Relaxed point defects in AgLiAl2Zn4O8 (Pc)

Each is one defect in a periodic cell, named by the atoms that it adds and removes. Nearby atoms may have rearranged, and its site needn't be the most stable one. Unless it was free, the lattice is the bulk crystal's, which may come from another functional.

One interstitial Zn atom (Ag4Al8Li4O32Zn17, charge +2), loosely relaxed in r2SCAN:
65
Lattice="1.9052 5.4429 -8.1392 -1.9052 5.4429 8.1392 8.3719 5.4429 0.0067" pbc="T T T"
O 4.461 7.131 -7.623
Li 3.495 6.287 -6.119
Ag 7.695 9.846 -6.097
O 1.821 7.133 -5.465
O 5.694 8.995 -5.387
Zn 6.371 7.175 -5.006
O 4.782 6.137 -4.454
O 9.114 10.108 -4.322
Al 1.041 6.372 -4.07
Al 5.113 9.849 -3.973
O 7.965 7.308 -3.843
O 7.944 12.735 -3.734
O 3.572 9.124 -3.521
Zn 3.87 7.218 -3.073
Zn 8.11 9.09 -2.962
O 2.123 6.406 -2.67
O 6.265 9.671 -2.664
Li 2.558 10.016 -2.06
Li 2.576 4.557 -2.011
Ag 6.71 6.53 -2.046
Ag 6.792 11.874 -1.941
O 0.893 9.122 -1.359
O 0.892 3.734 -1.348
O 4.679 7.319 -1.288
O 4.787 12.74 -1.281
Zn 1.35 7.225 -1.163
Zn 1.296 1.819 -1.005
Zn 5.446 9.111 -0.964
O 3.83 10.132 -0.414
O 3.836 4.706 -0.337
O 8.161 6.209 -0.262
O 8.301 11.707 -0.101
Al 0.107 4.495 0.039
Al 0.059 9.954 -0.024
Al 4.073 11.822 0.037
Al 4.104 6.404 0.086
O 6.971 9.07 0.295
O 6.99 14.407 0.275
O 2.53 7.144 0.616
Zn 2.935 3.541 0.989
Li 0.769 7.841 1.046
Zn 2.981 9.144 1.012
Zn 6.901 12.575 1.006
Zn 7.117 7.233 1.069
O 5.261 6.658 1.391
O 1.094 9.697 1.417
O 5.17 11.994 1.409
O 1.154 4.359 1.491
Ag 5.8 9.798 2.128
Zn 1.731 6.082 2.193
O 0.028 7.143 2.658
O 3.764 8.971 2.77
Zn 0.366 3.533 3.145
Zn 4.556 7.21 3.133
Zn 0.383 9.141 3.191
O 2.922 6.133 3.737
O 7.288 10.123 3.831
Al -0.825 6.398 4.082
Al 3.18 9.897 4.147
O 1.667 9.131 4.651
Zn 1.95 7.255 5.151
Zn 6.193 9.135 5.152
O 0.193 6.481 5.52
O 4.347 9.697 5.458
Zn 3.529 9.148 7.16

O in place of one Li atom (Ag4Al8Li3O33Zn16, charge -3), loosely relaxed in r2SCAN:
64
Lattice="1.9052 5.4429 -8.1392 -1.9052 5.4429 8.1392 8.3719 5.4429 0.0067" pbc="T T T"
O 4.554 7.174 -7.39
Li 3.456 6.252 -6.113
Ag 7.737 9.864 -5.979
O 5.693 9.146 -5.515
O 1.822 7.175 -5.424
Zn 6.084 7.195 -5.427
O 4.707 6.092 -4.508
O 9.187 10.12 -4.276
O 7.565 7.216 -4.154
Al 1.061 6.391 -4.029
Al 5.096 9.864 -4.036
O 7.945 12.754 -3.805
O 3.651 8.978 -3.652
Zn 3.879 7.168 -3.062
Zn 8.266 8.865 -2.998
O 6.32 9.565 -2.763
O 2.101 6.44 -2.605
Li 2.544 4.517 -2.07
Ag 6.976 6.543 -2.099
Ag 6.684 11.792 -2.089
O 2.86 11.351 -1.546
O 4.899 12.851 -1.358
O 0.96 3.696 -1.259
O 4.826 7.22 -1.349
O 0.715 9.009 -1.335
Zn 1.429 1.681 -1.096
Zn 1.336 7.222 -0.986
Zn 5.506 9.062 -1.032
O 3.832 4.735 -0.402
O 8.177 11.59 -0.341
O 8.215 6.19 -0.229
Al 3.989 11.759 -0.195
Al 0.092 4.462 0.041
Al 4.143 6.411 0.048
Al 0.102 9.91 0.028
O 4.263 9.973 0.096
O 7.013 8.96 0.284
O 6.906 14.603 0.303
O 2.609 7.139 0.532
Zn 7.027 12.694 0.823
Zn 2.82 3.649 0.913
Zn 2.886 9.046 1.037
Zn 7.14 7.193 1.1
O 5.228 12.173 1.152
O 5.268 6.652 1.386
O 1.094 4.456 1.491
O 1.117 9.791 1.476
Li 1.56 6.292 2.009
Ag 5.768 10.028 2.033
O -0.163 7.162 2.4
O 3.8 8.936 2.793
Zn 0.385 3.65 3.137
Zn 4.45 7.141 3.137
Zn 0.391 8.937 3.182
O 2.842 6.135 3.749
O 7.255 10.206 3.81
Al 7.27 11.973 3.776
Al 3.187 9.88 4.123
O 1.708 9.116 4.643
O -0.359 7.486 4.993
Zn 6.223 9.147 5.137
Zn 1.702 7.102 5.209
O 4.378 9.787 5.421
Zn 3.543 9.197 7.117

O in place of one Li atom (Ag4Al8Li3O33Zn16, charge -2, atomic moments summing to 0.9 μB), loosely relaxed in r2SCAN:
64
Lattice="1.9052 5.4429 -8.1392 -1.9052 5.4429 8.1392 8.3719 5.4429 0.0067" pbc="T T T"
O 4.499 7.214 -7.526
Li 3.48 6.28 -6.135
Ag 7.736 9.912 -5.997
O 5.705 9.117 -5.497
O 1.814 7.147 -5.447
Zn 6.217 7.225 -5.277
O 4.761 6.126 -4.518
O 9.187 10.085 -4.27
Al 5.073 9.879 -4.051
Al 1.049 6.368 -4.049
O 7.724 7.303 -4.024
O 7.931 12.729 -3.82
O 3.625 8.99 -3.698
Zn 3.842 7.187 -3.091
Zn 8.184 8.957 -2.962
O 6.261 9.618 -2.751
O 2.085 6.429 -2.625
Li 2.529 4.507 -2.087
Ag 6.867 6.527 -2.059
Ag 6.687 11.853 -2.061
O 2.984 11.116 -1.516
O 4.769 7.258 -1.364
O 0.708 9.007 -1.352
O 4.822 12.879 -1.359
O 0.897 3.692 -1.323
Zn 1.437 1.635 -1.042
Zn 1.318 7.215 -1.008
Zn 5.479 9.073 -1.037
O 3.82 4.736 -0.412
O 8.216 6.178 -0.256
O 8.154 11.603 -0.309
Al 4.02 11.816 -0.139
Al 0.073 4.459 0.016
Al 4.114 6.417 0.027
Al 0.087 9.9 0.011
O 4.218 10.021 0.079
O 6.983 8.968 0.278
O 6.903 14.575 0.299
O 2.585 7.143 0.523
Zn 2.835 3.669 0.936
Zn 7.049 12.695 0.907
Zn 2.862 9.029 1.034
Zn 7.14 7.185 1.072
O 5.212 12.208 1.205
O 5.26 6.662 1.345
O 1.12 9.819 1.448
O 1.088 4.441 1.459
Li 1.546 6.285 1.997
Ag 5.752 10.019 2.013
O -0.144 7.192 2.496
O 3.803 8.95 2.769
Zn 0.355 3.626 3.094
Zn 4.463 7.153 3.099
Zn 0.414 8.995 3.136
O 2.852 6.148 3.716
O 7.229 10.175 3.782
Al 7.36 11.928 3.875
Al 3.189 9.892 4.103
O 1.697 9.139 4.608
Zn 6.215 9.124 5.121
Zn 1.815 7.1 5.164
O -0.144 7.194 5.179
O 4.369 9.769 5.409
Zn 3.541 9.22 7.118

O in place of one Zn atom (Ag4Al8Li4O33Zn15, charge +1, atomic moments summing to 0.9 μB), loosely relaxed in r2SCAN:
64
Lattice="1.9052 5.4429 -8.1392 -1.9052 5.4429 8.1392 8.3719 5.4429 0.0067" pbc="T T T"
O 4.525 7.185 -7.619
Li 3.512 6.292 -6.134
Ag 7.819 9.673 -6.095
O 1.827 7.198 -5.484
O 5.743 9.056 -5.386
Zn 6.341 7.202 -5.027
O 4.7 6.232 -4.4
O 9.199 10.228 -4.216
Al 9.215 11.968 -4.196
Al 5.122 9.97 -4.018
O 7.912 7.316 -3.789
O 3.596 9.206 -3.566
Zn 3.856 7.357 -3.047
Zn 8.114 9.117 -2.978
O 1.823 7.092 -2.717
O 6.269 9.761 -2.664
Li 2.666 10.08 -2.11
Ag 6.671 6.598 -2.016
Ag 7.04 11.924 -2.016
Li 2.603 4.366 -1.943
O 0.911 9.089 -1.62
O 1.133 7.564 -1.545
O 0.901 3.674 -1.372
O 4.646 7.311 -1.29
O 4.852 12.69 -1.333
Zn 1.362 1.775 -0.997
Zn 5.424 9.125 -0.977
O 3.833 4.667 -0.398
O 8.267 6.038 -0.412
O 3.828 10.157 -0.41
O 7.79 11.417 -0.178
Al 0.05 4.37 0.019
Al 0.124 9.793 -0.04
Al 4.141 11.847 0.05
Al 4.156 6.343 0.102
O 6.981 8.806 0.212
O 7.016 14.345 0.181
Zn 2.881 3.641 1.027
Zn 7.234 7.028 0.97
O 2.885 7.133 0.984
Zn 2.898 9.053 0.964
Zn 7.093 12.592 1.154
O 5.445 6.409 1.337
O 1.11 4.407 1.428
O 1.125 9.801 1.398
O 5.226 12.041 1.433
Ag 5.82 9.76 1.891
Li 1.571 6.299 2.038
O -0.081 7.225 2.709
O 3.828 9.18 2.743
Zn 4.259 7.222 2.774
Zn 0.394 3.656 3.077
Zn 0.38 9.11 3.091
O 2.886 6.199 3.74
O 7.232 10.163 3.749
Al -0.856 6.424 4.084
Al 3.132 9.975 4.134
O 5.775 7.339 4.197
O 1.643 9.161 4.621
Zn 6.01 9.192 4.875
Zn 1.969 7.252 5.095
O 0.198 6.468 5.502
O 4.287 9.785 5.465
Zn 3.528 9.096 7.149

Zn in place of one O atom (Ag4Al8Li4O31Zn17, charge -1, atomic moments summing to 0.6 μB), loosely relaxed in r2SCAN:
64
Lattice="1.9052 5.4429 -8.1392 -1.9052 5.4429 8.1392 8.3719 5.4429 0.0067" pbc="T T T"
O 4.471 7.138 -7.678
Ag 7.891 10.149 -6.317
Li 3.489 6.31 -6.122
O 1.822 7.214 -5.459
O 5.523 8.626 -5.31
Zn 6.259 6.876 -4.5
O 4.554 6.027 -4.352
O 9.156 10.177 -4.345
Al 1.031 6.445 -4.072
Al 5.074 9.805 -4.076
O 7.907 12.772 -3.812
O 7.971 7.316 -3.67
O 3.498 9.177 -3.574
Zn 3.732 7.293 -3.058
Zn 8.099 9.179 -3.033
O 6.213 9.626 -2.739
O 2.025 6.48 -2.622
Li 2.509 4.576 -2.097
Li 2.61 10.03 -2.115
Ag 6.749 11.864 -2.019
Ag 6.711 6.287 -1.918
O 1.022 9.237 -1.517
O 0.842 3.702 -1.38
O 4.738 7.324 -1.384
O 4.715 12.675 -1.384
Zn 1.318 1.818 -1.09
Zn 1.325 7.341 -1.021
Zn 5.475 9.11 -0.984
O 3.725 4.768 -0.491
O 3.79 10.063 -0.49
O 8.268 11.641 -0.29
O 8.223 6.239 -0.231
Al 0.225 9.96 -0.096
Al 4.025 11.748 -0.067
O 7.224 14.347 -0.076
Al 0.098 4.492 0.019
Al 4.088 6.436 -0.011
O 6.91 9.172 0.381
O 2.586 7.201 0.511
Zn 2.902 3.624 0.939
Zn 2.931 9.072 1.018
Zn 7.369 12.743 1.034
Zn 7.154 7.322 1.056
O 5.268 6.781 1.274
O 1.16 4.392 1.429
O 1.161 9.857 1.405
Zn 5.133 13.327 1.657
Ag 5.587 10.76 1.864
Li 1.665 6.266 1.994
O 0.029 7.144 2.71
O 3.845 9.044 2.736
Zn 4.51 7.221 3.048
Zn 0.337 9.089 3.029
Zn 0.305 3.681 3.054
O 2.961 6.063 3.583
O 7.105 10.156 3.663
Al -0.858 6.385 4.053
Al 3.089 9.789 4.139
O 1.58 9.009 4.57
Zn 1.955 7.127 4.977
Zn 6.145 9.157 5.112
O 0.191 6.396 5.473
O 4.241 9.592 5.457
Zn 3.497 9.08 7.276

Al in place of one O atom (Ag4Al9Li4O31Zn16, charge +2, atomic moments summing to 0.6 μB), loosely relaxed in r2SCAN:
64
Lattice="1.9052 5.4429 -8.1392 -1.9052 5.4429 8.1392 8.3719 5.4429 0.0067" pbc="T T T"
O 4.359 7.095 -7.778
Li 3.501 6.288 -6.159
Ag 7.861 10.431 -5.838
O 6.045 8.815 -5.625
O 1.813 7.176 -5.459
Zn 6.572 6.958 -4.721
O 4.811 6.177 -4.478
Al 5.238 9.784 -4.233
O 9.277 10.128 -4.183
Al 1.065 6.453 -4.025
O 7.886 12.698 -3.785
O 3.692 9.103 -3.744
O 8.12 7.252 -3.551
Zn 3.853 7.247 -3.129
Zn 8.131 9.139 -2.951
O 6.27 9.572 -2.823
O 2.092 6.565 -2.606
Li 2.413 9.654 -2.227
Li 2.427 4.628 -2.15
Ag 6.652 6.41 -1.959
Ag 6.782 11.794 -1.917
O 4.714 7.342 -1.389
O 0.826 3.663 -1.304
O 0.68 9.091 -1.276
Zn 5.426 9.155 -1.07
Zn 1.323 7.262 -0.963
Zn 0.901 1.76 -0.933
Al 3.404 11.719 -0.866
O 3.722 10.039 -0.569
O 3.718 4.773 -0.478
O 8.245 11.639 -0.192
O 7.953 6.062 -0.113
Al 4.065 6.458 -0.025
Al 0.045 4.476 0.06
Al 8.314 15.243 0.17
O 6.839 9.173 0.367
O 2.576 7.203 0.538
Zn 2.772 3.547 0.771
O 6.891 14.246 0.751
Zn 2.872 9.102 0.955
Zn 7.069 7.355 1.123
Al 5.278 13.538 1.187
O 5.225 6.736 1.265
O 1.149 4.367 1.438
Zn 7.519 12.376 1.427
O 1.108 9.802 1.492
Ag 5.56 10.798 1.678
Li 1.787 6.186 1.98
O 3.973 9.184 2.605
O 0.254 7.069 3.041
Zn 4.55 7.347 3.008
Zn 0.346 3.618 3.05
Zn 0.432 9.08 3.143
O 3.091 6.04 3.455
Al 3.233 9.922 4.021
O 7.327 10.061 3.979
Al -0.711 6.283 4.328
Zn 2.015 7.138 4.647
O 1.77 9.101 4.599
Zn 6.136 9.055 5.16
O 4.308 9.674 5.407
O 0.315 6.318 5.821
O 2.789 7.157 6.499
Zn 3.103 9.059 6.783
